Relaxed structures from a DFT study of an adlayer of CH3 on Si/Ti-terminated Ti5Si3(0001)

They can include metastable forms and reference structures, such as a clean host or a free molecule. Learned potentials proposed many of the starting structures, and made any amorphous part.

A slab (C10H30Si36Ti54, net moment 0.9 μB), relaxed in rev-vdW-DF2 with the first 48 atoms held:
130
Lattice="12.894 0 0 -6.447 11.1665 0 0 0 25" pbc="T T F"
Si 6.447 0.807 6
Si 2.525 1.458 6
Si 10.369 1.458 6
Ti 0 1.858 6
Ti 4.838 2.793 6
Ti 8.056 2.793 6
Si 0 4.529 6
Si 3.922 5.18 6
Si 8.972 5.18 6
Ti 6.447 5.58 6
Ti -1.609 6.515 6
Ti 1.609 6.515 6
Si 6.447 8.251 6
Si -2.525 8.902 6
Si 2.525 8.902 6
Ti 0 9.303 6
Ti -4.838 10.237 6
Ti 4.838 10.237 6
Ti 4.298 0 7.276
Ti 8.596 0 7.276
Ti -2.149 3.722 7.276
Ti 2.149 3.722 7.276
Ti -4.298 7.444 7.276
Ti 4.298 7.444 7.276
Ti 1.609 0.929 8.552
Ti 11.285 0.929 8.552
Ti 6.447 1.864 8.552
Si 3.922 2.264 8.552
Si 8.972 2.264 8.552
Si 0 2.915 8.552
Ti 4.838 4.651 8.552
Ti 8.056 4.651 8.552
Ti 0 5.586 8.552
Si -2.525 5.987 8.552
Si 2.525 5.987 8.552
Si 6.447 6.637 8.552
Ti -1.609 8.373 8.552
Ti 1.609 8.373 8.552
Ti 6.447 9.308 8.552
Si -3.922 9.709 8.552
Si 3.922 9.709 8.552
Si 0 10.36 8.552
Ti 4.298 0 9.829
Ti 8.596 0 9.829
Ti -2.149 3.722 9.829
Ti 2.149 3.722 9.829
Ti -4.298 7.444 9.829
Ti 4.298 7.444 9.829
Si 6.471 0.809 11.031
Ti 4.901 2.829 10.99
Si 3.937 5.199 11.03
Ti 1.575 6.537 11.003
Ti -1.549 6.55 11.006
Ti 0.002 9.261 11.002
Si 10.368 1.462 11.062
Si 0.021 4.517 11.065
Si 6.45 8.249 11.062
Si -2.526 8.927 11.064
Si 2.514 8.895 11.111
Ti 4.799 10.216 11.095
Ti 0.05 1.824 11.156
Ti 8.07 2.854 11.158
Si 9.068 5.236 11.235
Ti 6.507 5.562 11.157
Ti -4.842 10.298 11.154
Si 2.623 1.514 11.256
Ti -2.039 3.676 12.509
Ti 2.191 3.933 12.524
Ti 4.205 7.325 12.533
Ti -4.283 7.564 12.509
Ti -1.945 11.098 12.524
Ti 1.998 11.145 12.534
Ti 11.415 0.83 13.322
Ti 6.426 2.017 13.343
Ti 4.96 4.557 13.341
Ti 6.426 9.472 13.322
Si 3.882 2.241 13.425
Ti 0.033 5.722 13.402
Ti -1.476 8.335 13.401
Ti 1.461 8.287 13.434
Si -2.544 5.976 13.468
Ti 1.639 0.947 13.713
Si 9.075 2.205 13.723
Ti 8.069 4.659 13.686
Si 6.447 6.756 13.722
Si 0.075 2.995 13.782
Si 3.753 9.611 13.764
Si -3.814 9.735 13.783
Si 2.648 5.953 14.141
Si 0.031 10.484 14.142
C 6.275 3.624 14.992
C -0.067 7.407 14.987
C 6.283 11.072 14.965
H 11.816 0.399 15.395
H 6.232 2.581 15.411
H 5.35 4.109 15.41
H -0.105 6.37 15.435
H -0.984 7.893 15.435
H 6.253 10.034 15.394
C 9.233 2.996 15.535
C 7.212 6.5 15.534
H 0.775 7.893 15.541
H 0.633 0.365 15.584
C 0.804 2.741 15.604
H 7.067 4.081 15.617
H 9.184 4.105 15.642
H 8.147 5.901 15.641
C -3.673 10.49 15.606
H 2.784 0.431 15.719
H 1.771 2.2 15.714
C 3.567 9.498 15.714
H 10.273 2.782 15.824
H 7.549 7.507 15.823
H 1.069 3.763 15.907
H -2.654 10.211 15.91
H 2.637 8.96 15.97
C 2.886 5.874 16.075
C 0.084 10.726 16.076
H 4.395 8.934 16.171
H 3.496 10.495 16.176
H 0.081 2.319 16.32
H 8.54 2.544 16.262
H 6.474 6.128 16.261
H -4.399 10.071 16.319
H 5.78 0.305 16.383
H 3.149 4.847 16.381
H 3.703 6.545 16.382
H 1.077 11.089 16.383
H 1.983 6.163 16.637
H -0.124 9.8 16.636

A slab (C12H36Si36Ti54, net moment 1.1 μB), relaxed in rev-vdW-DF2 with the first 48 atoms held:
138
Lattice="12.894 0 0 -6.447 11.1665 0 0 0 25" pbc="T T F"
Si 6.447 0.807 6
Si 2.525 1.458 6
Si 10.369 1.458 6
Ti 0 1.858 6
Ti 4.838 2.793 6
Ti 8.056 2.793 6
Si 0 4.529 6
Si 3.922 5.18 6
Si 8.972 5.18 6
Ti 6.447 5.58 6
Ti -1.609 6.515 6
Ti 1.609 6.515 6
Si 6.447 8.251 6
Si -2.525 8.902 6
Si 2.525 8.902 6
Ti 0 9.303 6
Ti -4.838 10.237 6
Ti 4.838 10.237 6
Ti 4.298 0 7.276
Ti 8.596 0 7.276
Ti -2.149 3.722 7.276
Ti 2.149 3.722 7.276
Ti -4.298 7.444 7.276
Ti 4.298 7.444 7.276
Ti 1.609 0.929 8.552
Ti 11.285 0.929 8.552
Ti 6.447 1.864 8.552
Si 3.922 2.264 8.552
Si 8.972 2.264 8.552
Si 0 2.915 8.552
Ti 4.838 4.651 8.552
Ti 8.056 4.651 8.552
Ti 0 5.586 8.552
Si -2.525 5.987 8.552
Si 2.525 5.987 8.552
Si 6.447 6.637 8.552
Ti -1.609 8.373 8.552
Ti 1.609 8.373 8.552
Ti 6.447 9.308 8.552
Si -3.922 9.709 8.552
Si 3.922 9.709 8.552
Si 0 10.36 8.552
Ti 4.298 0 9.829
Ti 8.596 0 9.829
Ti -2.149 3.722 9.829
Ti 2.149 3.722 9.829
Ti -4.298 7.444 9.829
Ti 4.298 7.444 9.829
Si 2.537 1.465 11.031
Ti 4.917 2.839 10.985
Si 8.984 5.186 11.031
Ti -1.53 6.561 10.985
Si 2.537 8.909 11.031
Ti 4.917 10.284 10.985
Si 6.45 0.792 11.113
Si 10.357 1.468 11.113
Ti -0.007 1.861 11.108
Ti 8.056 2.785 11.107
Si 0.003 4.514 11.114
Si 3.911 5.191 11.114
Ti 6.44 5.583 11.108
Ti 1.609 6.508 11.108
Si 6.45 8.236 11.114
Si -2.536 8.913 11.114
Ti -0.007 9.305 11.107
Ti -4.838 10.23 11.108
Ti 4.223 0.214 12.53
Ti 2.295 3.552 12.53
Ti -2.223 3.934 12.53
Ti -4.151 7.273 12.53
Ti 4.224 7.657 12.53
Ti 2.296 10.996 12.53
Ti 11.37 0.748 13.411
Ti 1.509 0.872 13.352
Ti 6.333 2.03 13.411
Ti 4.924 4.471 13.412
Ti 7.957 4.593 13.352
Ti -0.114 5.753 13.411
Ti -1.523 8.193 13.412
Ti 1.509 8.317 13.352
Ti 6.334 9.475 13.412
Si 9.093 2.154 13.723
Si -0.035 3.075 13.725
Si 2.646 5.877 13.724
Si 6.412 6.798 13.724
Si -3.801 9.599 13.723
Si -0.035 10.52 13.723
Si 3.759 2.172 14.268
Si -2.687 5.892 14.268
Si 3.76 9.614 14.268
C 0.034 0.021 14.975
C 6.483 3.741 14.974
C 0.035 7.466 14.975
H 0.964 0.558 15.339
H 7.412 4.278 15.339
H 0.964 8.002 15.34
H 12.12 0.565 15.522
H 6.548 2.77 15.523
H 5.675 4.281 15.524
H 0.101 6.494 15.522
H -0.774 8.004 15.526
H 6.542 10.219 15.526
C 9.109 1.935 15.679
C -0.206 3.197 15.681
C 2.67 5.684 15.682
C 6.261 6.909 15.682
C -3.785 9.4 15.68
C -0.213 10.64 15.679
H 6.321 0.532 15.978
H 8.342 1.225 16.014
H 10.078 1.5 15.978
H -1.202 2.885 16.023
H -0.1 4.254 15.979
H 1.883 5.006 16.036
H 3.626 5.22 15.979
H 5.285 6.552 16.039
H 6.322 7.97 15.981
H -4.578 8.725 16.029
H -2.833 8.929 15.98
H -1.204 10.311 16.018
C 3.622 2.102 16.204
H 0.567 2.625 16.216
H 8.996 2.887 16.219
C -2.822 5.817 16.204
H 7.066 6.371 16.203
H 2.594 6.648 16.206
C 3.631 9.529 16.204
H 0.567 10.081 16.216
H -3.858 10.362 16.208
H 3.599 1.062 16.566
H 2.711 2.609 16.556
H 9.939 4.783 16.556
H -3.671 6.416 16.566
H 3.735 8.493 16.561
H 2.666 9.921 16.561
H 4.478 2.596 16.695
H -1.915 6.21 16.694
H 4.421 10.123 16.695

A slab (C12H36Si36Ti54, net moment 1.1 μB), relaxed in rev-vdW-DF2 with the first 48 atoms held:
138
Lattice="12.894 0 0 -6.447 11.1665 0 0 0 25" pbc="T T F"
Si 6.447 0.807 6
Si 2.525 1.458 6
Si 10.369 1.458 6
Ti 0 1.858 6
Ti 4.838 2.793 6
Ti 8.056 2.793 6
Si 0 4.529 6
Si 3.922 5.18 6
Si 8.972 5.18 6
Ti 6.447 5.58 6
Ti -1.609 6.515 6
Ti 1.609 6.515 6
Si 6.447 8.251 6
Si -2.525 8.902 6
Si 2.525 8.902 6
Ti 0 9.303 6
Ti -4.838 10.237 6
Ti 4.838 10.237 6
Ti 4.298 0 7.276
Ti 8.596 0 7.276
Ti -2.149 3.722 7.276
Ti 2.149 3.722 7.276
Ti -4.298 7.444 7.276
Ti 4.298 7.444 7.276
Ti 1.609 0.929 8.552
Ti 11.285 0.929 8.552
Ti 6.447 1.864 8.552
Si 3.922 2.264 8.552
Si 8.972 2.264 8.552
Si 0 2.915 8.552
Ti 4.838 4.651 8.552
Ti 8.056 4.651 8.552
Ti 0 5.586 8.552
Si -2.525 5.987 8.552
Si 2.525 5.987 8.552
Si 6.447 6.637 8.552
Ti -1.609 8.373 8.552
Ti 1.609 8.373 8.552
Ti 6.447 9.308 8.552
Si -3.922 9.709 8.552
Si 3.922 9.709 8.552
Si 0 10.36 8.552
Ti 4.298 0 9.829
Ti 8.596 0 9.829
Ti -2.149 3.722 9.829
Ti 2.149 3.722 9.829
Ti -4.298 7.444 9.829
Ti 4.298 7.444 9.829
Si 2.537 1.465 11.031
Ti 4.918 2.839 10.985
Si 8.984 5.187 11.031
Ti -1.53 6.561 10.985
Si 2.537 8.909 11.031
Ti 4.917 10.284 10.985
Si 6.45 0.792 11.114
Si 10.358 1.468 11.114
Ti -0.007 1.861 11.108
Ti 8.056 2.786 11.108
Si 0.003 4.514 11.114
Si 3.91 5.191 11.114
Ti 6.44 5.583 11.108
Ti 1.609 6.508 11.107
Si 6.45 8.236 11.114
Si -2.536 8.913 11.114
Ti -0.007 9.306 11.108
Ti -4.838 10.23 11.107
Ti 4.224 0.213 12.53
Ti 2.296 3.551 12.53
Ti -2.223 3.935 12.53
Ti -4.151 7.274 12.53
Ti 4.224 7.658 12.53
Ti 2.296 10.996 12.53
Ti 11.371 0.748 13.411
Ti 1.51 0.872 13.352
Ti 6.334 2.03 13.411
Ti 4.924 4.471 13.411
Ti 7.957 4.594 13.352
Ti -0.113 5.753 13.412
Ti -1.523 8.193 13.411
Ti 1.51 8.316 13.352
Ti 6.334 9.475 13.411
Si 9.093 2.154 13.724
Si -0.035 3.076 13.724
Si 2.646 5.877 13.723
Si 6.412 6.798 13.724
Si -3.801 9.599 13.724
Si -0.035 10.52 13.724
Si 3.76 2.171 14.268
Si -2.687 5.893 14.268
Si 3.76 9.616 14.268
C 0.036 0.02 14.975
C 6.482 3.743 14.975
C 0.035 7.465 14.975
H 0.965 0.557 15.339
H 7.412 4.279 15.339
H 0.965 8.002 15.339
H 12.122 0.561 15.524
H 6.547 2.772 15.524
H 5.674 4.283 15.524
H 0.099 6.495 15.524
H -0.773 8.007 15.524
H 6.547 10.216 15.524
C 9.112 1.95 15.68
C -0.201 3.192 15.681
C 2.664 5.673 15.68
C 6.242 6.915 15.68
C -3.784 9.39 15.68
C -0.205 10.638 15.68
H 6.33 0.53 15.979
H 8.329 1.262 16.026
H 10.07 1.492 15.979
H -1.188 2.856 16.027
H -0.119 4.251 15.98
H 1.879 4.988 16.026
H 3.621 5.213 15.979
H 5.254 6.582 16.024
H 6.326 7.974 15.979
H -4.564 8.698 16.023
H -2.823 8.936 15.979
H -1.195 10.309 16.024
C 3.626 2.094 16.204
H 0.586 2.637 16.212
H 9.025 2.909 16.212
C -2.819 5.815 16.204
H 7.027 6.359 16.213
H 2.579 6.632 16.211
C 3.626 9.539 16.204
H 0.577 10.079 16.214
H -3.876 10.347 16.214
H 3.59 1.054 16.56
H 2.723 2.612 16.561
H 10.073 4.774 16.561
H 9.155 6.302 16.561
H 3.613 8.498 16.562
H 2.712 10.037 16.56
H 4.49 2.574 16.695
H -1.972 6.324 16.695
H 4.479 10.039 16.695

A slab (C12H36Si36Ti54, net moment 3.7 μB), relaxed in rev-vdW-DF2 with the first 48 atoms held:
138
Lattice="12.894 0 0 -6.447 11.1665 0 0 0 25" pbc="T T F"
Si 6.447 0.807 6
Si 2.525 1.458 6
Si 10.369 1.458 6
Ti 0 1.858 6
Ti 4.838 2.793 6
Ti 8.056 2.793 6
Si 0 4.529 6
Si 3.922 5.18 6
Si 8.972 5.18 6
Ti 6.447 5.58 6
Ti -1.609 6.515 6
Ti 1.609 6.515 6
Si 6.447 8.251 6
Si -2.525 8.902 6
Si 2.525 8.902 6
Ti 0 9.303 6
Ti -4.838 10.237 6
Ti 4.838 10.237 6
Ti 4.298 0 7.276
Ti 8.596 0 7.276
Ti -2.149 3.722 7.276
Ti 2.149 3.722 7.276
Ti -4.298 7.444 7.276
Ti 4.298 7.444 7.276
Ti 1.609 0.929 8.552
Ti 11.285 0.929 8.552
Ti 6.447 1.864 8.552
Si 3.922 2.264 8.552
Si 8.972 2.264 8.552
Si 0 2.915 8.552
Ti 4.838 4.651 8.552
Ti 8.056 4.651 8.552
Ti 0 5.586 8.552
Si -2.525 5.987 8.552
Si 2.525 5.987 8.552
Si 6.447 6.637 8.552
Ti -1.609 8.373 8.552
Ti 1.609 8.373 8.552
Ti 6.447 9.308 8.552
Si -3.922 9.709 8.552
Si 3.922 9.709 8.552
Si 0 10.36 8.552
Ti 4.298 0 9.829
Ti 8.596 0 9.829
Ti -2.149 3.722 9.829
Ti 2.149 3.722 9.829
Ti -4.298 7.444 9.829
Ti 4.298 7.444 9.829
Si 6.447 0.798 11.077
Si 2.532 1.462 11.079
Si 10.361 1.462 11.079
Ti 0 1.843 11.083
Ti 4.849 2.8 11.085
Ti 8.047 2.798 11.089
Si 0 4.52 11.076
Si 3.914 5.184 11.08
Si 8.979 5.184 11.079
Ti 6.447 5.566 11.084
Ti -1.598 6.522 11.085
Ti 1.599 6.521 11.088
Si 6.447 8.243 11.077
Si -2.533 8.906 11.079
Si 2.532 8.906 11.079
Ti 0 9.288 11.084
Ti -4.847 10.243 11.087
Ti 4.849 10.244 11.084
Ti 4.303 0.002 12.514
Ti -2.141 3.723 12.513
Ti 2.142 3.717 12.514
Ti 4.304 7.448 12.513
Ti 8.591 7.443 12.513
Ti 2.145 11.163 12.513
Ti 1.506 0.871 13.384
Ti 11.387 0.87 13.384
Ti 6.446 1.98 13.383
Ti 4.941 4.592 13.384
Ti 7.953 4.594 13.384
Ti -0.001 5.701 13.383
Ti -1.507 8.316 13.384
Ti 1.506 8.316 13.384
Ti 6.446 9.425 13.383
Si 3.797 2.194 13.911
Si 9.097 2.193 13.901
Si -0.001 3.058 13.923
Si -2.65 5.916 13.908
Si 2.65 5.915 13.9
Si 6.446 6.78 13.919
Si -3.798 9.638 13.905
Si 3.797 9.638 13.912
Si 0 10.503 13.918
C 6.447 3.72 14.948
C 0 7.442 14.947
C -6.447 11.165 14.948
H 0.872 0.501 15.442
H 12.023 0.5 15.444
H 6.447 2.712 15.438
H 5.577 4.223 15.444
H 7.32 4.221 15.442
H 0.001 6.434 15.437
H -0.873 7.943 15.442
H 0.871 7.946 15.442
H 6.448 10.157 15.439
C 3.681 2.131 15.868
C 9.209 2.131 15.86
C -0.006 3.185 15.88
C -2.765 5.855 15.866
C 2.763 5.85 15.858
C 6.444 6.909 15.876
C -3.68 9.578 15.862
C 3.687 9.571 15.87
C 0.007 10.632 15.876
H 6.429 0.527 16.171
H 2.763 1.596 16.162
H 10.119 1.581 16.154
H 0.001 4.247 16.176
H 3.681 5.316 16.152
H 9.218 5.308 16.161
H 6.468 7.971 16.172
H -2.763 9.04 16.154
H 2.771 9.032 16.165
H 4.522 1.585 16.318
H 8.36 1.598 16.31
H -0.908 2.74 16.323
H 0.886 2.726 16.33
H 3.617 3.135 16.313
H 9.289 3.134 16.303
H -1.916 5.322 16.318
H 1.922 5.301 16.306
H 7.33 6.437 16.326
H 5.536 6.476 16.32
H -2.843 6.859 16.308
H 2.824 6.853 16.305
H -4.522 9.035 16.315
H 4.532 9.027 16.316
H -0.876 10.159 16.329
H 0.918 10.202 16.316
H -3.611 10.581 16.306
H 3.621 10.573 16.317

A slab (C12H36Si36Ti54, net moment 1.1 μB), relaxed in rev-vdW-DF2 with the first 48 atoms held:
138
Lattice="12.894 0 0 -6.447 11.1665 0 0 0 25" pbc="T T F"
Si 6.447 0.807 6
Si 2.525 1.458 6
Si 10.369 1.458 6
Ti 0 1.858 6
Ti 4.838 2.793 6
Ti 8.056 2.793 6
Si 0 4.529 6
Si 3.922 5.18 6
Si 8.972 5.18 6
Ti 6.447 5.58 6
Ti -1.609 6.515 6
Ti 1.609 6.515 6
Si 6.447 8.251 6
Si -2.525 8.902 6
Si 2.525 8.902 6
Ti 0 9.303 6
Ti -4.838 10.237 6
Ti 4.838 10.237 6
Ti 4.298 0 7.276
Ti 8.596 0 7.276
Ti -2.149 3.722 7.276
Ti 2.149 3.722 7.276
Ti -4.298 7.444 7.276
Ti 4.298 7.444 7.276
Ti 1.609 0.929 8.552
Ti 11.285 0.929 8.552
Ti 6.447 1.864 8.552
Si 3.922 2.264 8.552
Si 8.972 2.264 8.552
Si 0 2.915 8.552
Ti 4.838 4.651 8.552
Ti 8.056 4.651 8.552
Ti 0 5.586 8.552
Si -2.525 5.987 8.552
Si 2.525 5.987 8.552
Si 6.447 6.637 8.552
Ti -1.609 8.373 8.552
Ti 1.609 8.373 8.552
Ti 6.447 9.308 8.552
Si -3.922 9.709 8.552
Si 3.922 9.709 8.552
Si 0 10.36 8.552
Ti 4.298 0 9.829
Ti 8.596 0 9.829
Ti -2.149 3.722 9.829
Ti 2.149 3.722 9.829
Ti -4.298 7.444 9.829
Ti 4.298 7.444 9.829
Si 2.537 1.465 11.031
Ti 4.917 2.839 10.985
Si 8.984 5.187 11.031
Ti -1.53 6.561 10.985
Si 2.537 8.909 11.031
Ti 4.917 10.284 10.985
Si 6.45 0.792 11.114
Si 10.357 1.468 11.114
Ti -0.007 1.861 11.108
Ti 8.056 2.786 11.108
Si 0.003 4.514 11.114
Si 3.91 5.191 11.114
Ti 6.44 5.583 11.108
Ti 1.609 6.508 11.107
Si 6.45 8.236 11.114
Si -2.536 8.913 11.114
Ti -0.007 9.305 11.108
Ti -4.838 10.23 11.107
Ti 4.223 0.213 12.53
Ti 2.295 3.551 12.53
Ti -2.223 3.935 12.53
Ti -4.152 7.274 12.53
Ti 4.223 7.657 12.53
Ti 2.296 10.996 12.53
Ti 11.371 0.748 13.412
Ti 1.509 0.871 13.352
Ti 6.333 2.03 13.411
Ti 4.923 4.47 13.411
Ti 7.956 4.594 13.352
Ti -0.114 5.752 13.411
Ti -1.524 8.192 13.411
Ti 1.509 8.316 13.352
Ti 6.333 9.474 13.411
Si 9.093 2.155 13.723
Si -0.035 3.076 13.724
Si 2.646 5.877 13.723
Si 6.412 6.797 13.724
Si -3.801 9.599 13.724
Si -0.035 10.52 13.724
Si 3.76 2.17 14.268
Si -2.687 5.893 14.268
Si 3.76 9.615 14.268
C 0.035 0.02 14.975
C 6.482 3.743 14.975
C 0.035 7.465 14.975
H 0.965 0.557 15.339
H 7.411 4.28 15.339
H 0.965 8.001 15.339
H 12.121 0.56 15.525
H 6.546 2.772 15.524
H 5.673 4.283 15.524
H 0.098 6.495 15.524
H -0.773 8.007 15.523
H 6.547 10.216 15.524
C 9.111 1.953 15.68
C -0.201 3.19 15.681
C 2.663 5.671 15.679
C 6.239 6.916 15.68
C -3.784 9.39 15.68
C -0.204 10.637 15.68
H 6.329 0.53 15.979
H 8.325 1.27 16.028
H 10.067 1.49 15.979
H -1.185 2.848 16.029
H -0.126 4.25 15.981
H 1.876 4.987 16.025
H 3.619 5.208 15.979
H 5.249 6.586 16.023
H 6.326 7.974 15.979
H -4.563 8.696 16.023
H -2.823 8.938 15.979
H -1.192 10.306 16.026
C 3.626 2.093 16.204
H 0.591 2.641 16.211
H 9.03 2.913 16.21
C -2.82 5.813 16.204
H 7.021 6.357 16.215
H 2.579 6.63 16.212
C 3.625 9.54 16.204
H 0.581 10.08 16.213
H -3.878 10.347 16.214
H 3.585 1.052 16.559
H 2.726 2.614 16.562
H 10.099 4.773 16.561
H 9.142 6.278 16.56
H 3.59 8.5 16.562
H 2.72 10.057 16.56
H 4.492 2.568 16.695
H -1.987 6.345 16.695
H 4.487 10.022 16.695

A slab (C14H42Si36Ti54, net moment 0.9 μB), relaxed in rev-vdW-DF2 with the first 48 atoms held:
146
Lattice="12.894 0 0 -6.447 11.1665 0 0 0 25" pbc="T T F"
Si 6.447 0.807 6
Si 2.525 1.458 6
Si 10.369 1.458 6
Ti 0 1.858 6
Ti 4.838 2.793 6
Ti 8.056 2.793 6
Si 0 4.529 6
Si 3.922 5.18 6
Si 8.972 5.18 6
Ti 6.447 5.58 6
Ti -1.609 6.515 6
Ti 1.609 6.515 6
Si 6.447 8.251 6
Si -2.525 8.902 6
Si 2.525 8.902 6
Ti 0 9.303 6
Ti -4.838 10.237 6
Ti 4.838 10.237 6
Ti 4.298 0 7.276
Ti 8.596 0 7.276
Ti -2.149 3.722 7.276
Ti 2.149 3.722 7.276
Ti -4.298 7.444 7.276
Ti 4.298 7.444 7.276
Ti 1.609 0.929 8.552
Ti 11.285 0.929 8.552
Ti 6.447 1.864 8.552
Si 3.922 2.264 8.552
Si 8.972 2.264 8.552
Si 0 2.915 8.552
Ti 4.838 4.651 8.552
Ti 8.056 4.651 8.552
Ti 0 5.586 8.552
Si -2.525 5.987 8.552
Si 2.525 5.987 8.552
Si 6.447 6.637 8.552
Ti -1.609 8.373 8.552
Ti 1.609 8.373 8.552
Ti 6.447 9.308 8.552
Si -3.922 9.709 8.552
Si 3.922 9.709 8.552
Si 0 10.36 8.552
Ti 4.298 0 9.829
Ti 8.596 0 9.829
Ti -2.149 3.722 9.829
Ti 2.149 3.722 9.829
Ti -4.298 7.444 9.829
Ti 4.298 7.444 9.829
Si 10.372 1.468 11.046
Ti 4.922 2.863 11.043
Si 0 4.514 11.034
Si 8.977 5.174 10.989
Ti -1.567 6.535 10.984
Ti 4.896 10.278 10.968
Ti 8.052 2.772 11.134
Si 3.896 5.219 11.105
Ti 6.436 5.62 11.093
Ti 1.58 6.531 11.085
Si 6.472 8.276 11.077
Si -2.531 8.882 11.078
Si 2.534 8.912 11.082
Ti -0.003 9.252 11.127
Ti -4.825 10.28 11.07
Si 6.462 0.769 11.204
Si 2.59 1.5 11.22
Ti 0.029 1.845 11.166
Ti -2.194 3.863 12.476
Ti -4.167 7.3 12.48
Ti 4.297 7.677 12.5
Ti -2.144 11.05 12.51
Ti 2.33 11.052 12.522
Ti 2.135 3.777 12.604
Ti 7.931 4.599 13.244
Ti 11.365 0.792 13.314
Ti -0.085 5.746 13.286
Si 3.995 2.194 13.411
Ti 4.96 4.589 13.397
Ti 6.417 9.537 13.357
Ti -1.646 8.25 13.476
Ti 1.514 8.354 13.586
Si 0.035 10.39 13.647
Si 2.644 6.065 13.657
Si 6.463 6.852 13.704
Ti 1.646 0.879 13.78
Ti 6.466 1.854 13.799
Si 9.122 2.209 13.752
Si -0.103 3.064 13.815
Si -3.868 9.569 13.822
Si -2.7 5.813 14.112
Si 3.855 9.629 14.193
H 2.293 3.763 14.746
C 3.36 3.417 14.797
C 6.59 4.007 14.916
C 6.235 11.162 14.911
C -0.09 7.206 14.968
H 3.959 4.274 15.188
H 7.526 4.533 15.255
H -0.135 6.142 15.328
H 11.786 0.502 15.355
H 0.624 0.581 15.389
C 0.774 9.906 15.422
H 6.627 3.05 15.484
H 5.81 4.559 15.494
H 0.801 7.568 15.504
H 1.621 9.199 15.52
H 6.313 10.219 15.498
H 3.393 2.709 15.634
C 2.708 6.293 15.629
C 6.458 7.102 15.65
H -0.887 7.699 15.559
H -2.571 8.099 15.56
C -3.177 9.025 15.58
C 9.18 2.104 15.722
C -0.141 3.161 15.787
H 1.231 10.836 15.766
C 2.394 0.75 15.916
C 5.825 1.315 15.899
H 6.781 8.137 15.858
H 5.339 0.339 16.003
H 3.483 0.751 15.989
H 10.236 2.266 15.991
H -0.934 3.875 16.045
H 3.725 6.03 15.953
H 2.587 7.324 15.983
H 8.89 1.112 16.088
C -2.855 5.662 16.053
H 5.461 6.98 16.092
H -0.001 9.597 16.14
H -2.624 9.818 16.095
H 0.811 3.549 16.183
H 1.988 5.651 16.158
H 7.171 6.446 16.169
H -4.034 8.718 16.201
C 3.924 9.625 16.166
H -0.356 2.221 16.314
H 8.591 2.861 16.255
H 9.867 4.615 16.341
H 2.012 1.656 16.424
H 5.161 2.058 16.371
H 9.194 6.258 16.429
H 6.734 1.29 16.529
H 4.871 9.201 16.526
H -4.418 11.067 16.513
H -1.956 6.002 16.593
H 3.842 10.649 16.563
H 3.132 9.041 16.654
